Relaxed crystal structures

BePt2S3 (I-4m2), relaxed in r2SCAN:
{"group": "I-4m2", "cell": {"a": 3.504, "c": 16.927}, "sites": [["Pt", "4f", 0, 0.5, 0.089], ["Be", "2d", 0, 0.5, 0.75], ["S", "2a", 0, 0, 0], ["S", "4e", 0, 0, 0.1815]]}

BePt3S4 (P42/mmc), relaxed in r2SCAN:
{"group": "P4_2/mmc", "cell": {"a": 3.504, "c": 23.04}, "sites": [["Pt", "2a", 0, 0, 0], ["Pt", "4h", 0.5, 0.5, 0.1319], ["Be", "2e", 0, 0, 0.25], ["S", "4i", 0, 0.5, 0.0664], ["S", "4i", 0, 0.5, 0.1997]]}
